Relaxed structures from a DFT study of HF adsorbed on amorphous Si3N4 with 4.3 NH2 and 4.3 NH per nm²

They can include metastable forms and reference structures, such as a clean host or a free molecule. Learned potentials proposed many of the starting structures, and made any amorphous part.

A slab (FH29N46Si31), relaxed in r2SCAN+rVV10 with the first 39 atoms held:
107
Lattice="10.7284 0 0 0.5929 10.8538 0 0 0 26" pbc="T T F"
H 2.188 4.547 5
H 5.754 2.33 5.18
H 10.494 4.261 5.169
H 3.997 7.335 5.398
H 6.981 8.052 5.417
H 3.483 2.948 5.589
H 6.258 10.457 5.727
H 5.228 4.859 5.786
Si 1.007 4.577 5.898
H 1.956 8.568 6.009
H 10.335 1.802 6.179
N 3.734 6.919 6.282
Si 5.192 1.868 6.478
N 3.711 2.662 6.536
N 8.811 6.255 6.483
H 2.967 10.382 6.474
N 5.474 0.144 6.553
H 8.732 0.884 6.606
H 11.187 8.916 6.608
N 0.959 6.191 6.706
Si 7.428 7.49 6.714
N 8.138 0.096 6.828
Si 4.791 5.75 6.882
Si 2.231 7.385 6.867
N 10.335 8.554 7.019
N 1.193 3.546 7.276
Si 10.277 6.88 7.401
N 3.258 10.443 7.433
Si 10.619 2.415 7.501
N 6.178 6.616 7.522
Si 6.697 0.455 7.707
N 6.376 2.136 7.84
Si 2.889 3.427 7.774
Si 9.291 9.658 7.783
Si 8.696 4.95 7.914
N 7.897 8.588 7.904
N 9.094 3.269 7.985
N 3.942 4.813 8.137
N 2.371 7.853 8.543
Si 2.259 0.794 8.616
N 0.537 1.139 8.565
Si 3.485 9.262 8.63
Si 7.495 3.031 8.842
N 9.807 5.957 8.789
N 7.274 4.743 8.891
N 3.079 2.261 8.994
N 4.978 8.63 9.002
Si 6.637 8.916 9.04
Si 6.423 6.202 9.216
N 7.099 10.53 9.342
N 9.64 10.516 9.32
Si 3.923 5.099 9.818
N 3.418 10.559 9.809
Si 10.518 0.268 9.902
Si 1.959 7.079 10.1
N 7.038 7.588 10.097
N 5.007 6.29 10.237
N 2.294 5.352 10.262
N 7.785 2.468 10.463
Si 10.032 5.752 10.454
Si 8.415 10.334 10.515
Si 3.663 2.449 10.614
N 4.638 3.801 10.612
Si 4.695 7.946 10.619
N 0.955 9.682 10.618
N 10.527 4.12 10.85
N 11.108 7.057 10.768
N 3.027 7.996 11.144
N 4.737 1.266 11.232
N 10.478 1.362 11.272
Si 9.418 2.771 11.289
Si 1.464 4.247 11.344
Si 4.372 10.707 11.263
Si 10.626 8.579 11.434
N 8.947 8.858 11.387
H 4.941 4.105 11.533
N 8.73 6.027 11.523
Si 6.44 1.781 11.557
N 2.227 2.7 11.569
Si 7.901 7.502 11.554
N 5.256 9.28 11.588
Si 2.138 9.371 11.844
N 7.376 0.392 11.893
Si 1.268 1.405 12.223
H 8.574 5.309 12.223
N 2.935 10.838 12.317
H 5.744 9.119 12.463
H 7.875 10.697 12.735
N 6.206 2.789 12.918
N 8.987 3.224 12.905
N 1.665 4.997 12.939
N 0.854 8.818 12.882
H 1.269 5.93 12.989
N 6.978 7.593 13.02
H 6.787 3.596 13.08
H 3.163 5.098 13.195
H 6.272 6.878 13.171
H 5.27 2.943 13.26
F 4.165 5.117 13.342
H 8.406 2.565 13.411
H 9.827 3.367 13.457
H 1.28 4.428 13.688
H 0.952 8.179 13.657
N 0.794 1.88 13.822
H 7.528 7.684 13.864
H 10.746 1.34 14.187
H 1.558 1.801 14.484

A slab (FH29N46Si31), relaxed in r2SCAN+rVV10 with the first 39 atoms held:
107
Lattice="10.7284 0 0 0.5929 10.8538 0 0 0 26" pbc="T T F"
H 2.188 4.547 5
H 5.754 2.33 5.18
H 10.494 4.261 5.169
H 3.997 7.335 5.398
H 6.981 8.052 5.417
H 3.483 2.948 5.589
H 6.258 10.457 5.727
H 5.228 4.859 5.786
Si 1.007 4.577 5.898
H 1.956 8.568 6.009
H 10.335 1.802 6.179
N 3.734 6.919 6.282
Si 5.192 1.868 6.478
N 3.711 2.662 6.536
N 8.811 6.255 6.483
H 2.967 10.382 6.474
N 5.474 0.144 6.553
H 8.732 0.884 6.606
H 11.187 8.916 6.608
N 0.959 6.191 6.706
Si 7.428 7.49 6.714
N 8.138 0.096 6.828
Si 4.791 5.75 6.882
Si 2.231 7.385 6.867
N 10.335 8.554 7.019
N 1.193 3.546 7.276
Si 10.277 6.88 7.401
N 3.258 10.443 7.433
Si 10.619 2.415 7.501
N 6.178 6.616 7.522
Si 6.697 0.455 7.707
N 6.376 2.136 7.84
Si 2.889 3.427 7.774
Si 9.291 9.658 7.783
Si 8.696 4.95 7.914
N 7.897 8.588 7.904
N 9.094 3.269 7.985
N 3.942 4.813 8.137
N 2.371 7.853 8.543
Si 2.262 0.793 8.618
N 0.54 1.138 8.559
Si 3.489 9.259 8.627
Si 7.495 3.032 8.842
N 9.802 5.963 8.788
N 7.273 4.744 8.887
N 3.079 2.258 8.995
N 4.979 8.62 9
Si 6.637 8.917 9.04
Si 6.424 6.201 9.217
N 7.099 10.531 9.347
N 9.642 10.517 9.311
Si 3.926 5.088 9.825
N 3.424 10.553 9.81
Si 10.516 0.277 9.891
Si 1.977 7.051 10.094
N 7.029 7.594 10.109
N 5.012 6.28 10.248
N 2.298 5.334 10.265
Si 10.036 5.73 10.446
N 7.786 2.475 10.463
Si 8.42 10.322 10.509
Si 3.659 2.445 10.619
N 4.642 3.785 10.596
Si 4.709 7.94 10.623
N 0.961 9.686 10.601
N 10.531 4.107 10.825
N 0.396 7.035 10.762
N 3.029 7.988 11.14
N 4.745 1.265 11.235
N 10.476 1.352 11.268
Si 9.431 2.774 11.277
N 8.978 8.848 11.347
Si 4.382 10.705 11.267
Si 1.469 4.254 11.395
Si 10.64 8.558 11.367
Si 6.454 1.759 11.546
H 5.091 4.008 11.48
N 8.719 6.011 11.501
Si 7.928 7.506 11.548
N 2.227 2.691 11.576
N 5.24 9.271 11.601
Si 2.158 9.375 11.804
N 7.329 0.332 11.885
Si 1.266 1.405 12.233
H 8.605 5.332 12.247
N 2.935 10.831 12.312
H 5.848 9.154 12.404
H 7.677 0.038 12.787
N 6.211 2.852 12.836
N 9.024 3.186 12.919
N 0.847 8.808 12.873
N 1.589 4.954 12.964
N 7.09 7.674 13.047
H 1.167 5.859 13.107
H 6.961 3.421 13.197
H 8.625 2.41 13.439
H 9.88 3.424 13.412
H 6.524 6.911 13.392
H 5.444 2.71 13.472
H 1.013 8.047 13.523
H 10.72 9.829 13.643
H 1.386 4.334 13.738
N 0.787 1.83 13.835
H 7.625 8.077 13.803
F 10.08 10.444 14.12
H 10.748 1.259 14.18
H 1.552 1.749 14.495

A slab (FH29N46Si31), relaxed in r2SCAN+rVV10 with the first 39 atoms held:
107
Lattice="10.7284 0 0 0.5929 10.8538 0 0 0 26" pbc="T T F"
H 2.188 4.547 5
H 5.754 2.33 5.18
H 10.494 4.261 5.169
H 3.997 7.335 5.398
H 6.981 8.052 5.417
H 3.483 2.948 5.589
H 6.258 10.457 5.727
H 5.228 4.859 5.786
Si 1.007 4.577 5.898
H 1.956 8.568 6.009
H 10.335 1.802 6.179
N 3.734 6.919 6.282
Si 5.192 1.868 6.478
N 3.711 2.662 6.536
N 8.811 6.255 6.483
H 2.967 10.382 6.474
N 5.474 0.144 6.553
H 8.732 0.884 6.606
H 11.187 8.916 6.608
N 0.959 6.191 6.706
Si 7.428 7.49 6.714
N 8.138 0.096 6.828
Si 4.791 5.75 6.882
Si 2.231 7.385 6.867
N 10.335 8.554 7.019
N 1.193 3.546 7.276
Si 10.277 6.88 7.401
N 3.258 10.443 7.433
Si 10.619 2.415 7.501
N 6.178 6.616 7.522
Si 6.697 0.455 7.707
N 6.376 2.136 7.84
Si 2.889 3.427 7.774
Si 9.291 9.658 7.783
Si 8.696 4.95 7.914
N 7.897 8.588 7.904
N 9.094 3.269 7.985
N 3.942 4.813 8.137
N 2.371 7.853 8.543
Si 2.262 0.795 8.616
N 0.543 1.139 8.559
Si 3.486 9.263 8.629
Si 7.498 3.027 8.842
N 9.8 5.96 8.789
N 7.272 4.739 8.887
N 3.084 2.258 8.991
N 4.978 8.626 9
Si 6.638 8.92 9.039
Si 6.425 6.198 9.217
N 7.102 10.533 9.343
N 9.648 10.529 9.311
Si 3.922 5.096 9.82
N 3.426 10.559 9.81
Si 10.529 0.271 9.899
Si 1.954 7.077 10.1
N 7.031 7.593 10.096
N 5.01 6.284 10.247
N 2.292 5.348 10.271
N 7.787 2.458 10.461
Si 10.011 5.761 10.453
Si 8.427 10.354 10.508
Si 3.651 2.444 10.616
N 4.621 3.794 10.604
Si 4.702 7.944 10.615
N 0.968 9.681 10.611
N 11.103 7.053 10.768
N 10.504 4.136 10.874
N 4.737 1.27 11.242
N 3.032 7.981 11.154
N 10.485 1.36 11.264
Si 9.431 2.761 11.316
Si 1.446 4.239 11.336
Si 4.377 10.705 11.267
Si 10.633 8.583 11.427
N 8.958 8.88 11.363
Si 6.45 1.782 11.544
H 5.11 4.003 11.471
N 8.671 6.013 11.489
Si 7.917 7.528 11.537
N 2.201 2.693 11.55
N 5.261 9.275 11.588
Si 2.138 9.363 11.85
N 7.384 0.397 11.904
Si 1.271 1.383 12.255
N 2.947 10.824 12.325
H 8.878 5.636 12.411
H 5.759 9.111 12.458
H 7.845 10.668 12.718
N 6.179 2.901 12.814
N 0.855 8.804 12.877
N 9.069 3.064 12.963
N 1.53 4.986 12.975
H 2.109 5.822 12.964
N 7.077 7.671 13.051
H 6.972 3.392 13.199
H 6.524 6.866 13.321
H 8.71 2.329 13.55
H 5.441 2.717 13.475
H 9.404 3.877 13.467
H 0.335 5.335 13.534
H 1.94 4.323 13.629
H 0.919 8.122 13.619
H 7.699 7.89 13.82
N 0.926 1.727 13.896
F 10.113 5.574 13.99
H 10.745 2.089 14.133
H 1.233 1.026 14.553

A slab (FH29N46Si31), relaxed in r2SCAN+rVV10 with the first 39 atoms held:
107
Lattice="10.7284 0 0 0.5929 10.8538 0 0 0 26" pbc="T T F"
H 2.188 4.547 5
H 5.754 2.33 5.18
H 10.494 4.261 5.169
H 3.997 7.335 5.398
H 6.981 8.052 5.417
H 3.483 2.948 5.589
H 6.258 10.457 5.727
H 5.228 4.859 5.786
Si 1.007 4.577 5.898
H 1.956 8.568 6.009
H 10.335 1.802 6.179
N 3.734 6.919 6.282
Si 5.192 1.868 6.478
N 3.711 2.662 6.536
N 8.811 6.255 6.483
H 2.967 10.382 6.474
N 5.474 0.144 6.553
H 8.732 0.884 6.606
H 11.187 8.916 6.608
N 0.959 6.191 6.706
Si 7.428 7.49 6.714
N 8.138 0.096 6.828
Si 4.791 5.75 6.882
Si 2.231 7.385 6.867
N 10.335 8.554 7.019
N 1.193 3.546 7.276
Si 10.277 6.88 7.401
N 3.258 10.443 7.433
Si 10.619 2.415 7.501
N 6.178 6.616 7.522
Si 6.697 0.455 7.707
N 6.376 2.136 7.84
Si 2.889 3.427 7.774
Si 9.291 9.658 7.783
Si 8.696 4.95 7.914
N 7.897 8.588 7.904
N 9.094 3.269 7.985
N 3.942 4.813 8.137
N 2.371 7.853 8.543
Si 2.264 0.798 8.61
N 0.542 1.137 8.556
Si 3.48 9.261 8.634
Si 7.493 3.037 8.834
N 9.807 5.95 8.791
N 7.268 4.741 8.88
N 3.076 2.264 8.999
N 4.977 8.646 9.024
Si 6.639 8.917 9.036
Si 6.423 6.203 9.219
N 7.099 10.534 9.339
N 9.641 10.536 9.309
Si 3.912 5.098 9.821
N 3.413 10.565 9.807
Si 10.533 0.251 9.883
Si 1.956 7.071 10.105
N 7.024 7.598 10.092
N 5.005 6.282 10.232
N 2.284 5.344 10.271
N 7.795 2.489 10.47
Si 10.009 5.751 10.467
Si 8.418 10.349 10.502
Si 3.652 2.452 10.622
N 4.631 3.797 10.606
Si 4.718 7.935 10.631
N 0.961 9.665 10.596
N 11.098 7.056 10.762
N 10.505 4.113 10.883
N 3.036 7.986 11.149
N 4.734 1.264 11.229
Si 9.446 2.743 11.228
N 10.497 1.339 11.258
Si 4.377 10.699 11.251
Si 1.465 4.274 11.412
Si 10.613 8.579 11.419
N 8.937 8.882 11.355
H 5.049 4.055 11.493
N 8.681 6.027 11.487
Si 6.433 1.795 11.557
N 2.218 2.7 11.583
Si 7.889 7.521 11.558
N 5.279 9.277 11.611
Si 2.135 9.353 11.832
N 7.391 0.416 11.89
Si 1.293 1.384 12.208
N 2.944 10.814 12.312
H 8.583 5.493 12.355
H 5.439 9.062 12.588
H 7.814 10.678 12.691
N 6.179 2.819 12.89
N 0.838 8.832 12.869
N 9.066 2.897 12.99
N 1.618 5.02 12.952
H 1.461 6.017 12.984
N 7.028 7.511 13.046
H 6.715 3.626 13.212
H 8.471 2.118 13.273
H 5.287 2.755 13.354
H 8.569 3.827 13.383
H 9.967 2.758 13.486
H 7.122 6.622 13.54
H 0.91 8.196 13.65
H 7.211 8.266 13.691
N 0.809 1.818 13.827
H 1.197 4.574 13.755
F 7.866 4.865 13.838
H 0.363 1.046 14.315
H 1.604 2.102 14.389
